Relaxed structures from a DFT study of CNCO adsorbed on Ru(10-15)

They can include metastable forms and reference structures, such as a clean host or a free molecule. Learned potentials proposed many of the starting structures, and made any amorphous part.

A slab (C2NORu80), relaxed in rev-vdW-DF2 with the first 40 atoms held:
84
Lattice="12.5651 0 0 -1.1695 10.7792 0 0 0 22.5" pbc="T T F"
Ru 6.883 0.747 6
Ru 6.591 3.442 6
Ru 6.299 6.136 6
Ru 6.006 8.831 6
Ru 0.308 0.034 6.134
Ru 0.016 2.728 6.134
Ru -0.276 5.423 6.134
Ru -0.569 8.118 6.134
Ru 4.544 1.856 6.804
Ru 4.252 4.551 6.804
Ru 3.96 7.246 6.804
Ru 3.667 9.941 6.804
Ru 10.535 1.143 6.937
Ru 10.242 3.838 6.937
Ru 9.95 6.533 6.937
Ru 9.657 9.227 6.937
Ru 2.498 0.271 7.607
Ru 2.205 2.966 7.607
Ru 1.913 5.661 7.607
Ru 1.621 8.355 7.607
Ru 8.196 2.252 7.741
Ru 7.903 4.947 7.741
Ru 7.611 7.642 7.741
Ru 7.318 10.337 7.741
Ru 0.159 1.381 8.411
Ru -0.134 4.075 8.411
Ru -0.426 6.77 8.411
Ru -0.718 9.465 8.411
Ru 6.149 0.667 8.544
Ru 5.857 3.362 8.544
Ru 5.564 6.057 8.544
Ru 5.272 8.752 8.544
Ru 10.385 2.49 9.214
Ru 10.092 5.185 9.214
Ru 9.8 7.88 9.214
Ru 9.508 10.574 9.214
Ru 3.81 1.777 9.348
Ru 3.518 4.471 9.348
Ru 3.225 7.166 9.348
Ru 2.933 9.861 9.348
Ru 8.332 0.911 10.008
Ru 8.054 3.601 10.005
Ru 7.752 6.294 10.012
Ru 7.447 8.989 9.995
Ru 1.766 0.193 10.117
Ru 1.477 2.888 10.114
Ru 1.187 5.582 10.119
Ru 0.888 8.278 10.124
Ru 5.993 2.023 10.798
Ru 5.704 4.702 10.801
Ru 5.425 7.414 10.805
Ru 5.131 10.09 10.806
Ru 11.984 1.287 10.949
Ru 11.677 3.979 10.945
Ru 11.387 6.691 10.926
Ru 11.107 9.378 10.937
Ru 3.639 3.127 11.639
Ru 3.352 5.813 11.645
Ru 3.047 8.509 11.643
Ru 3.927 0.422 11.652
Ru 9.626 2.405 11.736
Ru 9.341 5.104 11.727
Ru 9.076 7.728 11.733
Ru 8.766 10.564 11.71
Ru 1.603 1.556 12.328
Ru 1.27 4.224 12.331
Ru 0.992 6.922 12.337
Ru 0.714 9.637 12.333
Ru 7.521 0.851 12.476
Ru 7.267 3.515 12.473
Ru 6.95 6.174 12.479
Ru 6.697 8.911 12.605
Ru 11.909 2.641 13.092
Ru 11.599 5.337 13.092
Ru 5.309 1.941 13.233
Ru 5.023 4.632 13.237
Ru 4.737 7.331 13.232
Ru 11.352 8.022 13.17
C 8.666 9.142 13.164
Ru 4.443 10.024 13.235
Ru 10.988 10.741 13.151
N 9.685 9.344 14.059
C 10.302 8.22 14.845
O 10.045 7.87 15.953

A slab (C2NORu80), relaxed in rev-vdW-DF2 with the first 40 atoms held:
84
Lattice="12.5651 0 0 -1.1695 10.7792 0 0 0 22.5" pbc="T T F"
Ru 6.883 0.747 6
Ru 6.591 3.442 6
Ru 6.299 6.136 6
Ru 6.006 8.831 6
Ru 0.308 0.034 6.134
Ru 0.016 2.728 6.134
Ru -0.276 5.423 6.134
Ru -0.569 8.118 6.134
Ru 4.544 1.856 6.804
Ru 4.252 4.551 6.804
Ru 3.96 7.246 6.804
Ru 3.667 9.941 6.804
Ru 10.535 1.143 6.937
Ru 10.242 3.838 6.937
Ru 9.95 6.533 6.937
Ru 9.657 9.227 6.937
Ru 2.498 0.271 7.607
Ru 2.205 2.966 7.607
Ru 1.913 5.661 7.607
Ru 1.621 8.355 7.607
Ru 8.196 2.252 7.741
Ru 7.903 4.947 7.741
Ru 7.611 7.642 7.741
Ru 7.318 10.337 7.741
Ru 0.159 1.381 8.411
Ru -0.134 4.075 8.411
Ru -0.426 6.77 8.411
Ru -0.718 9.465 8.411
Ru 6.149 0.667 8.544
Ru 5.857 3.362 8.544
Ru 5.564 6.057 8.544
Ru 5.272 8.752 8.544
Ru 10.385 2.49 9.214
Ru 10.092 5.185 9.214
Ru 9.8 7.88 9.214
Ru 9.508 10.574 9.214
Ru 3.81 1.777 9.348
Ru 3.518 4.471 9.348
Ru 3.225 7.166 9.348
Ru 2.933 9.861 9.348
Ru 8.349 0.901 9.997
Ru 8.051 3.604 10.008
Ru 7.764 6.304 9.999
Ru 7.463 8.991 10.022
Ru 1.772 0.197 10.117
Ru 1.476 2.886 10.117
Ru 1.181 5.569 10.089
Ru 0.888 8.271 10.109
Ru 6.008 2.011 10.794
Ru 5.713 4.718 10.796
Ru 5.411 7.398 10.813
Ru 5.116 10.108 10.81
Ru 11.966 1.3 10.931
Ru 11.681 3.993 10.927
Ru 11.379 6.682 10.93
Ru 11.085 9.389 10.937
Ru 3.918 0.438 11.639
Ru 3.327 5.816 11.646
Ru 9.619 2.404 11.744
Ru 3.638 3.124 11.652
Ru 9.326 5.106 11.75
Ru 3.045 8.507 11.659
Ru 8.741 10.495 11.746
Ru 9.031 7.804 11.755
Ru 1.572 1.545 12.32
Ru 1.282 4.238 12.319
Ru 0.944 6.937 12.349
Ru 0.684 9.646 12.324
Ru 7.613 0.859 12.46
Ru 7.253 3.516 12.473
Ru 7.033 6.188 12.466
Ru 6.668 8.906 12.488
Ru 12.152 0.001 13.082
Ru 11.886 2.657 13.075
Ru 11.57 5.292 13.08
Ru 11.245 8.036 13.107
Ru 5.33 1.919 13.224
Ru 5.029 4.663 13.223
Ru 4.715 7.277 13.28
Ru 4.402 10.076 13.278
C 3.218 8.533 13.828
C 1.013 7.971 14.17
N 2.182 8.452 14.639
O -0.106 8.061 14.823

A slab (C2NORu80), relaxed in rev-vdW-DF2 with the first 40 atoms held:
84
Lattice="12.5651 0 0 -1.1695 10.7792 0 0 0 22.5" pbc="T T F"
Ru 6.883 0.747 6
Ru 6.591 3.442 6
Ru 6.299 6.136 6
Ru 6.006 8.831 6
Ru 0.308 0.034 6.134
Ru 0.016 2.728 6.134
Ru -0.276 5.423 6.134
Ru -0.569 8.118 6.134
Ru 4.544 1.856 6.804
Ru 4.252 4.551 6.804
Ru 3.96 7.246 6.804
Ru 3.667 9.941 6.804
Ru 10.535 1.143 6.937
Ru 10.242 3.838 6.937
Ru 9.95 6.533 6.937
Ru 9.657 9.227 6.937
Ru 2.498 0.271 7.607
Ru 2.205 2.966 7.607
Ru 1.913 5.661 7.607
Ru 1.621 8.355 7.607
Ru 8.196 2.252 7.741
Ru 7.903 4.947 7.741
Ru 7.611 7.642 7.741
Ru 7.318 10.337 7.741
Ru 0.159 1.381 8.411
Ru -0.134 4.075 8.411
Ru -0.426 6.77 8.411
Ru -0.718 9.465 8.411
Ru 6.149 0.667 8.544
Ru 5.857 3.362 8.544
Ru 5.564 6.057 8.544
Ru 5.272 8.752 8.544
Ru 10.385 2.49 9.214
Ru 10.092 5.185 9.214
Ru 9.8 7.88 9.214
Ru 9.508 10.574 9.214
Ru 3.81 1.777 9.348
Ru 3.518 4.471 9.348
Ru 3.225 7.166 9.348
Ru 2.933 9.861 9.348
Ru 8.345 0.908 10.007
Ru 8.044 3.602 10.009
Ru 7.739 6.278 10.014
Ru 7.47 8.996 10.022
Ru 1.768 0.192 10.112
Ru 1.481 2.882 10.107
Ru 1.188 5.578 10.122
Ru 0.891 8.271 10.116
Ru 6.006 2.012 10.799
Ru 5.696 4.697 10.769
Ru 5.422 7.403 10.806
Ru 5.117 10.116 10.799
Ru 11.965 1.304 10.94
Ru 11.695 3.999 10.941
Ru 11.397 6.705 10.929
Ru 11.096 9.382 10.946
Ru 3.93 0.429 11.643
Ru 3.643 3.119 11.646
Ru 3.047 8.52 11.639
Ru 9.63 2.405 11.735
Ru 3.344 5.827 11.652
Ru 9.052 7.805 11.713
Ru 8.763 10.514 11.718
Ru 9.339 5.084 11.814
Ru 1.564 1.537 12.322
Ru 1.364 4.195 12.317
Ru 0.99 6.927 12.338
Ru 0.702 9.614 12.327
Ru 7.55 0.852 12.469
Ru 7.245 3.523 12.477
Ru 6.945 6.246 12.55
Ru 6.652 8.939 12.498
Ru 11.912 2.665 13.089
Ru 11.641 5.322 13.116
Ru 11.312 8.077 13.13
Ru 11.032 10.758 13.091
Ru 5.311 1.952 13.229
Ru 5.018 4.645 13.22
Ru 4.664 7.328 13.249
Ru 4.402 10.055 13.236
C 9.897 6.175 13.423
C 7.985 7.473 13.886
N 9.392 7.255 14.034
O 7.45 8.476 14.465

A slab (C2NORu80), relaxed in rev-vdW-DF2 with the first 40 atoms held:
84
Lattice="12.5651 0 0 -1.1695 10.7792 0 0 0 22.5" pbc="T T F"
Ru 6.883 0.747 6
Ru 6.591 3.442 6
Ru 6.299 6.136 6
Ru 6.006 8.831 6
Ru 0.308 0.034 6.134
Ru 0.016 2.728 6.134
Ru -0.276 5.423 6.134
Ru -0.569 8.118 6.134
Ru 4.544 1.856 6.804
Ru 4.252 4.551 6.804
Ru 3.96 7.246 6.804
Ru 3.667 9.941 6.804
Ru 10.535 1.143 6.937
Ru 10.242 3.838 6.937
Ru 9.95 6.533 6.937
Ru 9.657 9.227 6.937
Ru 2.498 0.271 7.607
Ru 2.205 2.966 7.607
Ru 1.913 5.661 7.607
Ru 1.621 8.355 7.607
Ru 8.196 2.252 7.741
Ru 7.903 4.947 7.741
Ru 7.611 7.642 7.741
Ru 7.318 10.337 7.741
Ru 0.159 1.381 8.411
Ru -0.134 4.075 8.411
Ru -0.426 6.77 8.411
Ru -0.718 9.465 8.411
Ru 6.149 0.667 8.544
Ru 5.857 3.362 8.544
Ru 5.564 6.057 8.544
Ru 5.272 8.752 8.544
Ru 10.385 2.49 9.214
Ru 10.092 5.185 9.214
Ru 9.8 7.88 9.214
Ru 9.508 10.574 9.214
Ru 3.81 1.777 9.348
Ru 3.518 4.471 9.348
Ru 3.225 7.166 9.348
Ru 2.933 9.861 9.348
Ru 8.344 0.901 10.013
Ru 8.055 3.6 10.011
Ru 7.761 6.298 10.02
Ru 7.454 8.994 10.002
Ru 1.766 0.194 10.115
Ru 1.477 2.891 10.107
Ru 1.185 5.583 10.112
Ru 0.892 8.276 10.113
Ru 5.999 2.026 10.795
Ru 5.71 4.703 10.796
Ru 5.417 7.401 10.792
Ru 5.124 10.104 10.791
Ru 11.675 3.988 10.941
Ru 11.967 1.283 10.96
Ru 11.388 6.7 10.96
Ru 11.111 9.374 10.958
Ru 3.927 0.433 11.638
Ru 3.64 3.125 11.635
Ru 3.345 5.809 11.638
Ru 3.053 8.506 11.63
Ru 9.631 2.397 11.745
Ru 9.336 5.102 11.738
Ru 9.066 7.75 11.748
Ru 8.769 10.533 11.787
Ru 1.632 1.584 12.318
Ru 1.28 4.236 12.317
Ru 1.016 6.91 12.322
Ru 0.754 9.625 12.303
Ru 7.522 0.85 12.476
Ru 7.261 3.514 12.475
Ru 6.945 6.176 12.476
Ru 6.588 8.892 12.581
Ru 11.9 2.662 13.094
Ru 11.607 5.322 13.093
Ru 11.11 10.753 13.127
Ru 5.306 1.944 13.233
Ru 5.018 4.629 13.233
Ru 4.709 7.314 13.233
Ru 11.392 8.034 13.155
C 8.443 9.105 13.236
Ru 4.412 10.034 13.231
N 9.099 8.856 14.363
C 10.331 9.435 14.458
O 11.262 9.097 15.258

A slab (C2NORu80), relaxed in rev-vdW-DF2 with the first 40 atoms held:
84
Lattice="12.5651 0 0 -1.1695 10.7792 0 0 0 22.5" pbc="T T F"
Ru 6.883 0.747 6
Ru 6.591 3.442 6
Ru 6.299 6.136 6
Ru 6.006 8.831 6
Ru 0.308 0.034 6.134
Ru 0.016 2.728 6.134
Ru -0.276 5.423 6.134
Ru -0.569 8.118 6.134
Ru 4.544 1.856 6.804
Ru 4.252 4.551 6.804
Ru 3.96 7.246 6.804
Ru 3.667 9.941 6.804
Ru 10.535 1.143 6.937
Ru 10.242 3.838 6.937
Ru 9.95 6.533 6.937
Ru 9.657 9.227 6.937
Ru 2.498 0.271 7.607
Ru 2.205 2.966 7.607
Ru 1.913 5.661 7.607
Ru 1.621 8.355 7.607
Ru 8.196 2.252 7.741
Ru 7.903 4.947 7.741
Ru 7.611 7.642 7.741
Ru 7.318 10.337 7.741
Ru 0.159 1.381 8.411
Ru -0.134 4.075 8.411
Ru -0.426 6.77 8.411
Ru -0.718 9.465 8.411
Ru 6.149 0.667 8.544
Ru 5.857 3.362 8.544
Ru 5.564 6.057 8.544
Ru 5.272 8.752 8.544
Ru 10.385 2.49 9.214
Ru 10.092 5.185 9.214
Ru 9.8 7.88 9.214
Ru 9.508 10.574 9.214
Ru 3.81 1.777 9.348
Ru 3.518 4.471 9.348
Ru 3.225 7.166 9.348
Ru 2.933 9.861 9.348
Ru 8.347 0.904 10.007
Ru 8.052 3.6 10.006
Ru 7.756 6.285 9.999
Ru 7.471 8.992 10.016
Ru 1.765 0.19 10.116
Ru 1.479 2.887 10.112
Ru 1.183 5.582 10.121
Ru 0.892 8.277 10.128
Ru 6.007 2.012 10.793
Ru 5.689 4.696 10.779
Ru 5.408 7.402 10.794
Ru 5.116 10.106 10.796
Ru 11.971 1.301 10.935
Ru 11.677 3.989 10.934
Ru 11.388 6.695 10.954
Ru 11.098 9.377 10.953
Ru 3.347 5.822 11.65
Ru 3.926 0.419 11.652
Ru 9.627 2.408 11.739
Ru 3.634 3.122 11.658
Ru 9.342 5.082 11.727
Ru 3.049 8.497 11.67
Ru 8.754 10.508 11.732
Ru 9.024 7.787 11.751
Ru 1.577 1.526 12.325
Ru 1.272 4.238 12.329
Ru 1.009 6.904 12.339
Ru 0.72 9.64 12.338
Ru 7.553 0.829 12.467
Ru 7.255 3.525 12.464
Ru 6.993 6.213 12.483
Ru 6.678 8.945 12.46
Ru 11.889 2.652 13.084
Ru 11.604 5.331 13.094
Ru 11.238 8.031 13.136
Ru 11.021 10.753 13.091
Ru 5.325 1.941 13.226
Ru 5.009 4.596 13.23
Ru 4.421 10.058 13.231
Ru 4.758 7.322 13.286
C 9.423 7.727 13.823
C 7.253 7.161 14.286
N 8.515 7.548 14.709
O 6.194 7.396 14.958
